Relaxed structures from a DFT study of a Ge dangling bond (backed by two Si and one Ge) near the interface of SiO2 on relaxed Si0.75Ge0.25(001)

They can include metastable forms and reference structures, such as a clean host or a free molecule. Learned potentials proposed many of the starting structures, and made any amorphous part.

A reaction's end (Ge24H5O72Si112, net moment 1 μB), relaxed in HSE06:
213
Lattice="10.9898 0 0 0 10.9898 0 0.0872 0.6446 30.3031" pbc="T T T"
H 2.72 8.333 0.021
O 10.606 5.266 0.131
O 10.912 0.352 0.308
O 5.292 9.111 0.411
O 3.516 10.933 0.382
Ge 6.603 1.197 0.523
Ge 1.714 7.309 0.531
Si 4.686 4.71 0.701
Si 6.567 6.256 0.727
Si 0.955 1.52 0.805
Si 9.862 10.179 0.783
Si 9.494 4.364 0.89
Si 5.766 8.227 1.712
Si 2.734 0.394 1.784
Si 5.588 2.9 1.916
Si 2.868 5.698 1.879
Si 0.107 8.487 1.918
Si 8.199 0.203 2.035
Si 10.831 2.963 2.162
Si 8.201 5.655 2.26
Si 4.143 1.609 3.247
Si 4.204 7.104 3.216
Si 1.537 9.822 3.219
Si 1.444 4.329 3.25
Si 9.683 7.146 3.311
Si 6.94 9.662 3.257
Si 9.526 1.551 3.458
Si 6.919 4.146 3.452
Ge 0.063 0.138 4.643
Ge 5.5 0.113 4.58
Si 2.799 2.966 4.64
Si 2.858 8.458 4.622
Ge 5.498 5.645 4.658
Ge 0.051 5.691 4.65
Si 8.334 8.45 4.707
Si 8.274 2.903 4.862
Ge 1.437 1.579 6.046
Ge 1.459 7.094 6.042
Ge 6.868 1.482 6.111
Si 4.126 4.295 6.078
Si 9.679 4.314 6.101
Ge 6.943 7.039 6.055
Si 4.159 9.785 6.056
Si 9.68 9.787 6.092
Si 2.812 0.169 7.425
Si 0.051 2.943 7.44
Si 5.499 2.923 7.442
Si 2.794 5.675 7.437
Si 5.538 8.436 7.413
Si 8.309 5.664 7.455
Si 0.051 8.432 7.452
Si 8.313 11.137 7.46
Si 4.141 1.562 8.796
Si 9.664 1.568 8.782
Si 1.435 4.291 8.783
Si 6.931 4.267 8.776
Si 4.162 7.069 8.765
Si 9.651 7.063 8.795
Si 1.45 9.787 8.791
Si 6.928 9.77 8.78
Si 2.806 2.949 10.149
Si 8.318 2.93 10.147
Ge 5.524 5.658 10.133
Si 8.283 8.433 10.144
Ge 11.011 5.64 10.155
Si 2.823 8.428 10.156
Ge 0.054 11.167 10.167
Ge 5.544 11.161 10.157
Si 4.149 4.292 11.539
Ge 1.442 7.027 11.548
Si 4.175 9.779 11.548
Si 9.632 9.778 11.515
Ge 1.459 1.599 11.588
Ge 6.954 1.583 11.577
Si 9.646 4.264 11.565
Ge 6.915 7.06 11.556
Si 10.976 8.398 12.847
Si 5.551 3.004 12.913
Si 2.792 5.606 12.946
Si 8.289 5.645 12.902
Si 5.505 8.419 12.944
Si 8.336 11.148 12.928
Si 2.866 11.172 12.915
Si 0.048 2.969 12.972
Si 1.382 9.776 14.1
Si 9.66 6.985 14.237
Si 6.977 9.737 14.247
Si 4.261 1.596 14.256
Si 9.664 1.586 14.283
Si 6.883 4.394 14.311
Si 4.085 7.042 14.274
Si 1.447 4.272 14.389
Si 2.645 8.416 15.525
Si 8.294 3.001 15.584
Si 8.343 8.368 15.603
Ge 0.083 11.139 15.585
Ge 5.688 11.176 15.613
Si 2.832 2.828 15.696
Ge 5.483 5.803 15.743
Ge 0.073 5.732 15.767
Ge 3.752 10.151 16.654
Si 2.017 0.827 16.79
Si 10.119 9.342 16.797
Si 0.876 7.708 16.932
Si 7.119 1.579 16.974
Si 4.213 4.228 17.027
Ge 9.74 4.158 17.11
Si 6.892 7.249 17.1
O 8.349 0.964 17.896
O 3.303 5.077 18.14
O 7.515 6.139 18.104
O 6.308 8.399 18.13
H 3.938 9.749 18.107
Si 5.463 2.616 18.225
O 9.721 9.763 18.346
O 1.842 0.69 18.453
O 4.344 1.483 18.627
O 1.086 7.605 18.585
Si 8.717 5.413 18.894
Si 8.832 10.921 19.037
O 0.888 5.117 19.234
O 2.263 2.969 19.32
Si 2.904 1.509 19.362
Si 2.379 4.543 19.359
O 9.754 6.552 19.422
O 6.05 3.14 19.64
Si 0.364 6.595 19.624
Si 6.45 9.048 19.608
O 7.477 10.285 19.645
O 4.999 9.575 20.128
O 9.712 0.678 20.186
O 8.054 4.708 20.2
H 10.679 3.083 20.725
Si 6.606 4.193 20.706
O 6.972 7.974 20.716
O 2.966 4.925 20.803
O 5.53 5.389 20.834
O 3.137 1.073 20.887
O 3.795 7.379 20.862
O 0.747 6.889 21.16
Si 4.196 8.863 21.349
H 10.772 3.357 21.411
Si 4.104 5.885 21.384
Si 10.277 11.305 21.664
O 2.884 9.669 21.803
O 0.871 0.494 21.917
O 9.987 9.733 21.854
O 6.772 3.424 22.106
Si 2.452 11.213 22.07
Si 6.734 8.03 22.322
O 5.27 8.697 22.57
Si 0.435 6.648 22.722
O 9.47 1.133 22.792
O 6.852 6.545 22.918
O 4.021 5.836 22.991
O 10.932 5.162 23.13
O 10.124 7.5 23.099
O 7.834 8.925 23.067
Si 9.438 8.934 23.13
O 3 0.615 23.535
Si 6.368 3.078 23.624
O 1.75 6.999 23.604
O 5.022 2.212 23.716
Si 9.082 1.837 24.189
O 7.516 2.152 24.246
Si 3.091 6.326 24.221
O 9.916 3.187 24.335
O 6.218 4.476 24.434
Si 10.033 4.774 24.424
Si 7.039 5.87 24.375
O 8.596 5.502 24.522
O 9.841 9.552 24.53
Si 3.946 1.393 24.592
O 2.763 5.043 25.127
O 3.892 7.396 25.126
O 3.043 2.462 25.385
O 9.396 0.926 25.475
O 6.483 6.931 25.474
O 4.642 11.426 25.71
O 10.81 5.168 25.775
Si 10.053 10.489 25.783
O 0.659 10.624 25.984
Si 3.148 3.869 26.15
Si 5.126 7.517 26.175
O 5.222 9.06 26.654
O 4.588 4.079 26.848
Si 4.486 10.461 27.016
O 9.389 9.836 27.106
O 2.904 10.241 27.269
O 2.142 3.863 27.384
Si 10.558 5.105 27.358
Si 1.425 10.835 27.388
O 4.87 6.609 27.487
O 1.346 1.403 27.737
O 9.066 5.626 27.714
O 10.702 3.582 27.935
Si 5.128 5.087 27.986
O 0.653 6.114 28.03
O 6.691 4.706 28.124
Si 1.167 2.916 28.224
O 5.053 11.076 28.423
Si 10.049 9.524 28.544
O 0.617 9.999 28.511
Si 7.937 5.42 28.845
O 10.085 7.973 28.934
O 4.424 4.941 29.435
Si 0.297 6.962 29.365
O 7.374 6.801 29.519
H 7.406 2.376 29.595
O 9.241 10.308 29.696
O 1.546 2.98 29.784
O 8.551 4.471 30.022
Si 5.066 11.207 30.063

A reaction's end (Ge24H5O72Si112, net moment 1 μB), relaxed in HSE06:
213
Lattice="10.9898 0 0 0 10.9898 0 0.0872 0.6446 30.3031" pbc="T T T"
H 2.724 8.337 0.02
O 10.618 5.26 0.132
O 10.91 0.359 0.309
O 5.289 9.116 0.418
O 3.516 10.942 0.38
Ge 6.604 1.203 0.524
Ge 1.717 7.313 0.531
Si 4.687 4.713 0.702
Si 6.566 6.261 0.725
Si 0.953 1.528 0.805
Si 9.863 10.184 0.785
Si 9.497 4.367 0.888
Si 5.767 8.231 1.715
Si 2.734 0.403 1.781
Si 5.591 2.905 1.918
Si 2.87 5.702 1.88
Si 0.109 8.493 1.917
Si 8.2 0.208 2.036
Si 10.829 2.967 2.165
Si 8.204 5.663 2.256
Si 4.142 1.616 3.247
Si 1.444 4.335 3.25
Si 4.204 7.11 3.217
Si 1.539 9.83 3.217
Si 9.683 7.153 3.31
Si 6.94 9.669 3.258
Si 9.525 1.556 3.459
Si 6.922 4.154 3.45
Ge 0.064 0.144 4.642
Ge 5.5 0.12 4.58
Si 2.799 2.974 4.639
Ge 0.051 5.699 4.649
Si 2.859 8.466 4.621
Ge 5.5 5.652 4.657
Si 8.335 8.458 4.707
Si 8.276 2.911 4.861
Ge 1.436 1.587 6.045
Ge 1.458 7.104 6.04
Ge 6.868 1.493 6.109
Si 4.126 4.303 6.077
Si 9.68 4.322 6.099
Ge 6.942 7.048 6.054
Si 4.159 9.793 6.054
Si 9.68 9.796 6.092
Si 2.811 0.178 7.422
Si 5.5 2.934 7.44
Si 0.051 2.952 7.439
Si 2.793 5.686 7.435
Si 5.537 8.445 7.412
Si 8.313 0.158 7.458
Si 8.309 5.672 7.451
Si 0.051 8.442 7.45
Si 4.143 1.57 8.791
Si 9.662 1.579 8.781
Si 1.435 4.299 8.781
Si 6.929 4.282 8.776
Si 4.159 7.081 8.764
Si 9.65 7.07 8.79
Si 1.449 9.798 8.79
Si 6.928 9.78 8.777
Si 8.314 2.943 10.144
Si 2.814 2.961 10.143
Ge 11.01 5.65 10.15
Ge 5.523 5.677 10.135
Si 8.281 8.44 10.137
Si 2.821 8.439 10.157
Ge 0.052 11.178 10.164
Ge 5.541 11.168 10.156
Si 4.153 4.305 11.537
Ge 1.44 7.035 11.545
Si 9.631 9.781 11.506
Ge 1.468 1.61 11.575
Ge 6.947 1.596 11.571
Si 9.64 4.28 11.559
Ge 6.908 7.087 11.562
Si 4.173 9.788 11.553
Si 10.973 8.405 12.844
Si 0.059 2.986 12.947
Si 5.547 3.015 12.917
Si 2.796 5.621 12.941
Si 8.28 5.664 12.896
Si 2.864 11.181 12.915
Si 8.328 11.15 12.906
Si 5.501 8.444 12.969
Si 1.385 9.776 14.098
Si 9.68 1.579 14.225
Si 9.646 7.006 14.234
Si 4.245 1.614 14.26
Si 6.879 4.41 14.309
Si 4.081 7.05 14.291
Si 6.971 9.785 14.27
Si 1.443 4.293 14.377
Si 8.352 3.025 15.505
Si 2.642 8.428 15.544
Si 8.327 8.392 15.603
Ge 0.071 11.142 15.559
Si 2.801 2.833 15.694
Ge 0.07 5.76 15.742
Ge 5.678 11.242 15.655
Ge 5.472 5.796 15.764
Ge 3.74 10.177 16.671
Si 1.981 0.831 16.788
Si 10.104 9.364 16.793
Si 0.853 7.721 16.938
Si 4.196 4.2 17.033
Si 7.194 1.773 17.067
Ge 9.788 4.141 17.076
Si 6.891 7.254 17.101
H 10.812 3.087 17.522
H 7.208 3.26 17.747
O 8.374 1.047 17.95
O 7.559 6.126 18.044
H 3.916 9.758 18.122
O 3.287 5.014 18.171
O 6.312 8.38 18.157
Si 5.374 2.57 18.282
O 9.712 9.807 18.336
O 1.745 0.689 18.445
O 4.228 1.444 18.605
O 1.015 7.585 18.591
Si 8.702 5.333 18.852
Si 8.834 10.956 19.054
O 0.869 5.097 19.261
Si 2.811 1.475 19.38
O 2.191 2.942 19.4
Si 2.353 4.512 19.396
O 9.708 6.463 19.467
Si 0.319 6.566 19.639
Si 6.457 9.056 19.623
O 7.469 10.307 19.63
O 5.849 3.022 19.768
O 7.978 4.572 20.094
O 5.002 9.572 20.147
O 9.715 0.686 20.218
Si 6.55 4.122 20.705
O 6.993 7.996 20.738
O 2.952 4.917 20.827
O 5.527 5.365 20.83
O 3.085 1.013 20.887
O 3.807 7.365 20.854
O 0.719 6.892 21.164
Si 4.105 5.872 21.387
Si 4.196 8.846 21.359
Si 10.256 11.287 21.695
O 2.874 9.629 21.83
O 9.933 9.72 21.863
O 0.849 11.439 21.971
O 6.79 3.421 22.129
Si 2.433 11.169 22.096
Si 6.731 8.019 22.341
O 5.265 8.679 22.584
Si 0.423 6.633 22.726
O 9.459 1.138 22.812
O 6.844 6.525 22.914
O 4.031 5.837 22.994
O 10.91 5.145 23.118
O 10.124 7.493 23.128
O 7.82 8.898 23.124
Si 9.424 8.919 23.155
O 3.002 0.591 23.547
Si 6.364 3.068 23.64
O 1.745 6.973 23.601
O 5.018 2.2 23.717
Si 9.074 1.835 24.214
Si 3.09 6.314 24.221
O 7.507 2.145 24.276
O 9.91 3.182 24.362
O 6.205 4.466 24.448
Si 10.024 4.77 24.424
Si 7.028 5.859 24.376
O 8.584 5.491 24.526
O 9.853 9.561 24.535
Si 3.947 1.378 24.598
O 2.772 5.026 25.123
O 3.878 7.39 25.131
O 3.043 2.446 25.393
O 9.393 0.923 25.497
O 6.47 6.925 25.469
O 4.648 11.416 25.715
O 10.807 5.183 25.768
Si 10.056 10.488 25.796
O 0.662 10.625 25.997
Si 3.151 3.856 26.152
Si 5.115 7.509 26.176
O 5.214 9.049 26.662
O 4.589 4.062 26.857
Si 4.488 10.456 27.024
O 9.392 9.825 27.113
O 2.906 10.247 27.283
O 2.139 3.862 27.382
Si 10.557 5.114 27.351
Si 1.426 10.837 27.401
O 4.862 6.597 27.486
O 1.34 1.406 27.749
O 9.065 5.635 27.711
O 10.699 3.591 27.927
Si 5.128 5.079 27.988
O 0.653 6.121 28.025
O 6.692 4.706 28.124
Si 1.161 2.922 28.224
O 5.061 11.074 28.426
O 0.618 9.998 28.522
Si 10.05 9.522 28.554
Si 7.937 5.426 28.842
O 10.084 7.972 28.949
O 4.426 4.935 29.439
Si 0.301 6.962 29.367
O 7.371 6.805 29.516
H 7.406 2.384 29.597
O 9.239 10.311 29.701
O 1.537 2.994 29.785
O 8.554 4.478 30.02
Si 5.068 11.211 30.066
